Relaxed structures from a DFT study of CH2N adsorbed on Ru/Si-terminated CsCl-type RuSi(110)

They can include metastable forms and reference structures, such as a clean host or a free molecule. Learned potentials proposed many of the starting structures, and made any amorphous part.

A slab (CH2NRu32Si32), relaxed in rev-vdW-DF2 with the first 32 atoms held:
68
Lattice="10.1525 0 0 -3.3842 9.5719 0 0 0 22.5" pbc="T T F"
Ru 0.846 1.196 6
Si 3.384 1.196 6
Ru 5.922 1.196 6
Si 8.46 1.196 6
Si 0 3.59 6
Ru 2.538 3.59 6
Si 5.076 3.59 6
Ru 7.614 3.59 6
Ru -0.846 5.982 6
Si 1.692 5.982 6
Ru 4.23 5.982 6
Si 6.768 5.982 6
Si -1.692 8.375 6
Ru 0.846 8.375 6
Si 3.384 8.375 6
Ru 5.922 8.375 6
Si 0 0 8.072
Ru 2.538 0 8.072
Si 5.076 0 8.072
Ru 7.614 0 8.072
Ru -0.846 2.393 8.072
Si 1.692 2.393 8.072
Ru 4.23 2.393 8.072
Si 6.768 2.393 8.072
Si -1.692 4.786 8.072
Ru 0.846 4.786 8.072
Si 3.384 4.786 8.072
Ru 5.922 4.786 8.072
Ru -2.538 7.179 8.072
Si 0 7.179 8.072
Ru 2.538 7.179 8.072
Si 5.076 7.179 8.072
Ru 0.827 1.213 10.084
Ru 5.933 1.169 10.146
Ru 2.519 3.599 10.081
Ru 7.61 3.583 10.088
Ru -0.836 5.987 10.081
Ru 4.237 5.969 10.086
Ru 5.918 8.393 10.105
Si 3.344 1.227 10.171
Si 8.466 1.201 10.194
Si -0.003 3.592 10.178
Si 5.075 3.596 10.162
Si 1.694 5.974 10.176
Si 6.777 5.979 10.181
Si 3.383 8.347 10.158
Si -1.698 8.379 10.162
Ru 0.868 8.386 10.159
Ru 2.455 0.002 12.119
Ru 9.287 2.404 12.128
Ru 4.209 2.477 12.115
Ru 0.84 4.804 12.125
Ru 5.938 4.764 12.13
Ru -2.493 7.181 12.119
Si 1.683 2.395 12.248
Si 6.764 2.372 12.224
Si -1.687 4.796 12.234
Ru 2.665 7.122 12.156
Si 5.192 7.119 12.226
Ru 4.287 9.475 12.19
Si 4.821 0.187 12.272
Si 3.392 4.819 12.338
Si 0.037 7.193 12.252
Si 6.744 9.547 12.344
N 2.566 8.865 13.318
C 3.455 9.338 14.248
H 6.629 0.735 14.713
H 3.978 8.598 14.858

A slab (CH2NRu32Si32), relaxed in rev-vdW-DF2 with the first 32 atoms held:
68
Lattice="10.1525 0 0 -3.3842 9.5719 0 0 0 22.5" pbc="T T F"
Ru 0.846 1.196 6
Si 3.384 1.196 6
Ru 5.922 1.196 6
Si 8.46 1.196 6
Si 0 3.59 6
Ru 2.538 3.59 6
Si 5.076 3.59 6
Ru 7.614 3.59 6
Ru -0.846 5.982 6
Si 1.692 5.982 6
Ru 4.23 5.982 6
Si 6.768 5.982 6
Si -1.692 8.375 6
Ru 0.846 8.375 6
Si 3.384 8.375 6
Ru 5.922 8.375 6
Si 0 0 8.072
Ru 2.538 0 8.072
Si 5.076 0 8.072
Ru 7.614 0 8.072
Ru -0.846 2.393 8.072
Si 1.692 2.393 8.072
Ru 4.23 2.393 8.072
Si 6.768 2.393 8.072
Si -1.692 4.786 8.072
Ru 0.846 4.786 8.072
Si 3.384 4.786 8.072
Ru 5.922 4.786 8.072
Ru -2.538 7.179 8.072
Si 0 7.179 8.072
Ru 2.538 7.179 8.072
Si 5.076 7.179 8.072
Ru 5.906 8.387 10.047
Ru 0.846 1.198 10.105
Ru 5.93 1.191 10.081
Ru 2.53 3.595 10.081
Ru 7.606 3.594 10.061
Ru 4.229 5.982 10.105
Ru 0.839 8.382 10.061
Si 3.391 1.194 10.173
Si 8.453 1.196 10.174
Si -0.01 3.562 10.183
Si 5.081 3.584 10.173
Ru -0.803 5.952 10.194
Si 1.714 6.001 10.183
Si 6.764 5.98 10.174
Si -1.691 8.381 10.174
Si 3.382 8.383 10.174
Ru 4.253 2.376 12.109
Ru 9.26 2.417 12.117
Ru 5.946 4.77 12.134
Ru 2.5 7.214 12.117
Ru 7.509 7.253 12.087
Ru -0.824 9.554 12.134
Ru 4.248 9.559 12.12
Ru 1.004 4.674 12.173
Si 5.1 0.017 12.284
Si 0.008 0.056 12.294
Si 1.714 2.324 12.273
Si 6.76 2.365 12.284
Si -1.7 4.83 12.348
Si 3.457 4.788 12.273
Si -0.045 7.17 12.349
Si 5.027 7.153 12.294
N -0.41 5.672 13.458
C 0.493 5.034 14.272
H 0.159 4.124 14.78
H 1.239 5.651 14.781
